Relaxed surfaces of GeFe3H (Pm-3m)

Miller indices refer to the conventional cell with roughly a = 3.7 Å. A slab's termination, or an adsorbate's site, needn't be the most stable one. Unless it was free, the lattice is the bulk crystal's, which may come from another functional.

A (111) slab (15 Fe, 5 Ge and 5 H atoms, net moment 39.4 μB), relaxed in r2SCAN with the first 10 atoms held:
25
Lattice="5.2593 0 0 2.6297 4.5547 0 0 0 23.802" pbc="T T F"
Ge 0 0 10.291
Fe 2.63 0 10.291
Fe 1.315 2.277 10.291
Fe 3.944 2.277 10.291
H 2.63 1.518 11.364
Fe 1.315 0.759 12.438
Fe 3.944 0.759 12.438
Fe 2.63 3.036 12.438
Ge 5.259 3.036 12.438
H 0 0 13.511
H 0 0 7.27
Ge 2.63 1.518 8.001
Fe 5.259 1.503 8.206
Fe 3.931 3.803 8.206
Fe 6.588 3.803 8.206
H 5.259 3.036 9.117
Ge 2.63 1.518 14.583
Fe 5.259 1.512 14.586
Fe 3.939 3.798 14.586
Fe 6.579 3.798 14.586
H 5.259 3.036 15.757
Fe 2.63 0.038 16.654
Fe 1.348 2.258 16.654
Fe 3.912 2.258 16.654
Ge 0 0 16.94

A (111) slab (30 Fe, 10 Ge and 10 H atoms, net moment 78.7 μB), relaxed in r2SCAN:
50
Lattice="5.2593 0 0 0 9.1094 0 0 0 24.8755" pbc="T T F"
H 0 9.102 7.251
Ge 0 3.067 7.954
Ge 2.63 7.548 7.965
Fe 1.3 0.74 8.191
Fe 3.959 0.74 8.191
Fe 2.63 3.064 8.222
Fe 1.347 5.292 8.234
Fe 3.913 5.292 8.234
Fe 0 7.605 8.195
H 2.63 1.5 9.105
H 0 6.082 9.113
Ge 0 0 10.307
Fe 1.306 2.271 10.279
Fe 3.953 2.271 10.279
Fe 0 4.544 10.302
Ge 2.63 4.549 10.296
Fe 1.316 6.839 10.283
Fe 3.943 6.839 10.283
Fe 2.63 9.103 10.263
H 2.63 7.594 11.345
H 0 3.03 11.359
Fe 0 1.518 12.438
Ge 2.63 1.518 12.438
Fe 1.318 3.793 12.44
Fe 3.941 3.793 12.44
Ge 0 6.073 12.438
Fe 2.63 6.073 12.438
Fe 1.318 8.353 12.435
Fe 3.941 8.353 12.435
H 0 0.007 13.517
H 2.63 4.552 13.531
Fe 1.306 0.765 14.596
Fe 3.953 0.765 14.596
Ge 0 3.036 14.569
Fe 2.63 3.043 14.613
Fe 1.316 5.307 14.593
Fe 3.943 5.307 14.593
Fe 0 7.602 14.573
Ge 2.63 7.597 14.58
H 2.63 1.536 15.77
H 0 6.064 15.763
Fe 1.347 6.853 16.641
Fe 3.913 6.853 16.641
Fe 1.3 2.297 16.685
Fe 3.959 2.297 16.685
Fe 0 4.541 16.68
Fe 2.63 9.082 16.654
Ge 2.63 4.598 16.91
Ge 0 9.079 16.922
H 0 3.044 17.624

A (211) slab (21 Fe, 7 Ge and 7 H atoms, net moment 55.5 μB), relaxed in r2SCAN with the first 12 atoms held:
35
Lattice="5.2593 0 0 0 6.4413 0 0 0 24.7676" pbc="T T F"
Fe 1.315 4.294 10.866
Fe 3.944 4.294 10.866
Fe 0 0 11.625
Ge 2.63 0 11.625
H 2.63 3.221 11.625
Fe 1.315 2.147 12.384
Fe 3.944 2.147 12.384
H 0 1.074 13.143
Ge 0 4.294 13.143
Fe 2.63 4.294 13.143
Fe 1.315 0 13.902
Fe 3.944 0 13.902
Ge 0 0.227 7.046
Fe 2.63 0.006 7.268
Fe 1.274 2.201 7.989
Fe 3.985 2.201 7.989
Ge 2.63 4.273 8.437
Fe 0 4.399 8.483
H 2.63 1.168 8.63
Fe 1.32 6.436 9.376
Fe 3.939 6.436 9.376
Ge 0 2.167 10.126
H 0 5.372 10.093
Fe 2.63 2.167 10.151
Fe 0 2.139 14.606
Ge 2.63 2.189 14.601
H 2.63 5.317 14.721
Fe 1.287 4.29 15.491
Fe 3.972 4.29 15.491
Fe 2.63 6.439 16.117
Ge 0 6.364 16.308
Fe 1.293 2.084 16.709
Fe 3.966 2.084 16.709
H 0 3.294 16.76
H 2.63 1.242 17.479

A (221) slab (54 Fe, 18 Ge and 18 H atoms, net moment 141.9 μB), relaxed in r2SCAN:
90
Lattice="5.2593 0 0 0 15.7779 0 0 0 25.2967" pbc="T T F"
Ge 0 15.557 7.078
Fe 2.63 15.626 7.245
H 2.63 1.714 7.677
H 0 9.72 7.82
Fe 1.346 5.568 7.865
Fe 3.913 5.568 7.865
Fe 1.376 13.581 7.86
Fe 3.883 13.581 7.86
Ge 0 3.463 8.115
Ge 2.63 11.379 8.118
Fe 2.63 3.465 8.385
Fe 0 11.391 8.365
Fe 1.296 1.313 8.824
Fe 3.964 1.313 8.824
Fe 1.327 9.28 8.92
Fe 3.933 9.28 8.92
H 0 13.089 8.866
H 2.63 5.225 9.031
Ge 0 7.1 9.311
Fe 2.63 7.042 9.499
Fe 0 14.927 9.629
Ge 2.63 14.923 9.64
H 0 0.894 10.118
H 2.63 8.761 10.054
Fe 1.287 4.811 10.205
Fe 3.972 4.811 10.205
Fe 1.318 12.698 10.201
Fe 3.941 12.698 10.201
Fe 0 2.612 10.73
Ge 2.63 2.601 10.777
Ge 0 10.525 10.794
Fe 2.63 10.505 10.753
Fe 1.305 8.318 11.347
Fe 3.954 8.318 11.347
Fe 1.305 0.455 11.441
Fe 3.954 0.455 11.441
H 0 4.374 11.419
H 2.63 12.27 11.425
Ge 2.63 6.143 11.999
Fe 0 6.153 11.997
Ge 0 14.038 12.066
Fe 2.63 14.044 12.071
Fe 1.315 3.944 12.648
Fe 3.944 3.944 12.648
H 0 7.879 12.595
Fe 1.315 11.833 12.648
Fe 3.944 11.833 12.648
H 2.63 0.01 12.702
Fe 0 9.623 13.226
Ge 2.63 9.629 13.231
Ge 0 1.746 13.297
Fe 2.63 1.736 13.3
H 2.63 3.515 13.878
Fe 1.324 7.433 13.855
Fe 3.935 7.433 13.855
H 0 11.397 13.871
Fe 1.325 15.349 13.949
Fe 3.935 15.349 13.949
Ge 0 5.288 14.52
Ge 2.63 13.142 14.503
Fe 0 13.161 14.543
Fe 2.63 5.277 14.566
Fe 1.343 3.078 15.092
Fe 3.917 3.078 15.092
Fe 1.311 10.969 15.096
Fe 3.948 10.969 15.096
H 2.63 6.995 15.179
H 0 14.906 15.243
Ge 0 8.744 15.657
Fe 2.63 8.74 15.668
Fe 0 0.847 15.798
Ge 2.63 0.789 15.985
H 0 2.664 16.265
H 2.63 10.578 16.43
Fe 1.303 14.387 16.377
Fe 3.956 14.387 16.377
Fe 1.334 6.576 16.473
Fe 3.925 6.576 16.473
Fe 0 4.424 16.912
Fe 2.63 12.276 16.932
Ge 2.63 4.426 17.181
Ge 0 12.288 17.178
Fe 1.284 2.321 17.431
Fe 3.975 2.321 17.431
Fe 1.253 10.086 17.436
Fe 4.006 10.086 17.436
H 2.63 13.947 17.477
H 0 6.175 17.62
Fe 0 8.041 18.052
Ge 2.63 8.11 18.219

A (110) slab (24 Fe, 8 Ge and 8 H atoms, net moment 62.5 μB), relaxed in r2SCAN:
40
Lattice="5.2593 0 0 0 7.4378 0 0 0 24.6586" pbc="T T F"
Ge 0 0.066 7.176
H 2.63 5.671 7.205
Fe 2.63 0.008 7.291
Fe 1.326 5.642 8.42
Fe 3.933 5.642 8.42
Fe 1.349 1.764 8.47
Fe 3.91 1.764 8.47
Ge 2.63 3.702 9.464
Fe 0 3.714 9.62
H 0 5.526 9.64
H 0 1.914 9.658
Ge 2.63 0 9.801
Fe 0 7.414 9.794
Fe 1.314 1.883 11.02
Fe 3.946 1.883 11.02
Fe 1.32 5.534 10.997
Fe 3.939 5.534 10.997
H 2.63 1.855 12.333
Ge 0 3.711 12.306
Fe 2.63 3.714 12.286
H 2.63 5.574 12.325
Ge 0 7.43 12.353
Fe 2.63 7.433 12.372
Fe 1.314 5.602 13.639
Fe 3.946 5.602 13.639
Fe 1.32 1.815 13.662
Fe 3.939 1.815 13.662
Fe 0 3.695 14.865
Ge 2.63 3.719 14.857
H 0 1.807 15.018
H 0 5.632 15
Fe 0 7.433 15.039
Ge 2.63 7.421 15.194
Fe 1.326 1.923 16.239
Fe 3.933 1.923 16.239
Fe 1.349 5.483 16.189
Fe 3.91 5.483 16.189
Fe 2.63 3.727 17.368
H 2.63 1.952 17.454
Ge 0 3.785 17.482
